Relaxed crystal structures

CsZr6O6N3 (P-31m), relaxed in r2SCAN:
{"group": "P-31m", "cell": {"a": 5.596, "c": 9.908}, "sites": [["Cs", "1b", 0, 0, 0.5], ["Zr", "6k", 0.3375, 0, 0.134], ["O", "6k", 0.6707, 0, 0.2415], ["N", "1a", 0, 0, 0], ["N", "2c", "1/3", "2/3", 0]]}

KZr4O2N3 (R-3m), relaxed in r2SCAN:
{"group": "R-3m", "cell": {"a": 3.25, "c": 42.371}, "sites": [["K", "3a", 0, 0, 0], ["Zr", "6c", 0, 0, 0.1985], ["Zr", "6c", 0, 0, 0.4079], ["O", "6c", 0, 0, 0.2879], ["N", "6c", 0, 0, 0.1036], ["N", "3b", 0, 0, 0.5]]}

CsZr5O2N4 (P-3m1), relaxed in r2SCAN:
{"group": "P-3m1", "cell": {"a": 3.285, "c": 17.362}, "sites": [["Cs", "1a", 0, 0, 0], ["O", "2d", "1/3", "2/3", 0.1334], ["Zr", "2d", "1/3", "2/3", 0.7986], ["N", "2c", 0, 0, 0.271], ["Zr", "2d", "1/3", "2/3", 0.3483], ["N", "2d", "1/3", "2/3", 0.5739], ["Zr", "1b", 0, 0, 0.5]]}

RbZr4O2N3 (R-3m), relaxed in r2SCAN:
{"group": "R-3m", "cell": {"a": 3.262, "c": 43.253}, "sites": [["Rb", "3a", 0, 0, 0], ["Zr", "6c", 0, 0, 0.1977], ["Zr", "6c", 0, 0, 0.41], ["O", "6c", 0, 0, 0.285], ["N", "6c", 0, 0, 0.105], ["N", "3b", 0, 0, 0.5]]}

RbZr4O2N3 (R-3m), relaxed in r2SCAN:
{"group": "R-3m", "cell": {"a": 3.244, "c": 44.344}, "sites": [["Rb", "3a", 0, 0, 0], ["Zr", "6c", 0, 0, 0.1956], ["Zr", "6c", 0, 0, 0.2593], ["O", "6c", 0, 0, 0.3807], ["N", "6c", 0, 0, 0.1041], ["N", "3b", 0, 0, 0.5]]}

RbZr4TaO2N4 (P-6m2), relaxed in r2SCAN:
{"group": "P-6m2", "cell": {"a": 3.192, "c": 17.273}, "sites": [["Rb", "1a", 0, 0, 0], ["O", "2h", "1/3", "2/3", 0.1212], ["Zr", "2i", "2/3", "1/3", 0.1938], ["N", "2g", 0, 0, 0.2669], ["Zr", "2h", "1/3", "2/3", 0.3422], ["N", "2i", "2/3", "1/3", 0.4253], ["Ta", "1b", 0, 0, 0.5]]}

TlZr4O2N3 (R-3m), relaxed in r2SCAN:
{"group": "R-3m", "cell": {"a": 3.248, "c": 46.558}, "sites": [["Tl", "3a", 0, 0, 0], ["Zr", "6c", 0, 0, 0.195], ["Zr", "6c", 0, 0, 0.4149], ["O", "6c", 0, 0, 0.2743], ["N", "6c", 0, 0, 0.1088], ["N", "3b", 0, 0, 0.5]]}

RbHfZr4O2N4 (P-6m2), relaxed in r2SCAN:
{"group": "P-6m2", "cell": {"a": 3.23, "c": 17.206}, "sites": [["Rb", "1a", 0, 0, 0], ["O", "2h", "1/3", "2/3", 0.1214], ["Zr", "2i", "2/3", "1/3", 0.193], ["N", "2g", 0, 0, 0.2667], ["Zr", "2h", "1/3", "2/3", 0.3442], ["N", "2i", "2/3", "1/3", 0.4209], ["Hf", "1b", 0, 0, 0.5]]}

RbZr4O2N3 (P63/mmc), relaxed in r2SCAN:
{"group": "P6_3/mmc", "cell": {"a": 3.261, "c": 28.818}, "sites": [["Rb", "2d", "1/3", "2/3", 0.75], ["Zr", "4f", "1/3", "2/3", 0.0466], ["Zr", "4e", 0, 0, 0.1351], ["O", "4f", "1/3", "2/3", 0.1776], ["N", "4f", "1/3", "2/3", 0.9075], ["N", "2a", 0, 0, 0]]}

RbZr4O2N3 (R3m), relaxed in r2SCAN:
{"group": "R3m", "cell": {"a": 3.249, "c": 43.581}, "sites": [["Rb", "3a", 0, 0, 0], ["O", "3a", 0, 0, 0.7155], ["Zr", "3a", 0, 0, 0.4103], ["N", "3a", 0, 0, 0.1034], ["Zr", "3a", 0, 0, 0.8028], ["N", "3a", 0, 0, 0.1679], ["Zr", "3a", 0, 0, 0.5327], ["N", "3a", 0, 0, 0.8959], ["Zr", "3a", 0, 0, 0.2577], ["O", "3a", 0, 0, 0.6196]]}

RbZr4O2N3 (P-3m1), relaxed in r2SCAN:
{"group": "P-3m1", "cell": {"a": 3.242, "c": 14.603}, "sites": [["Rb", "1a", 0, 0, 0], ["O", "2d", "1/3", "2/3", 0.1437], ["Zr", "2d", "1/3", "2/3", 0.7714], ["N", "2c", 0, 0, 0.3072], ["Zr", "2d", "1/3", "2/3", 0.4046], ["N", "1b", 0, 0, 0.5]]}
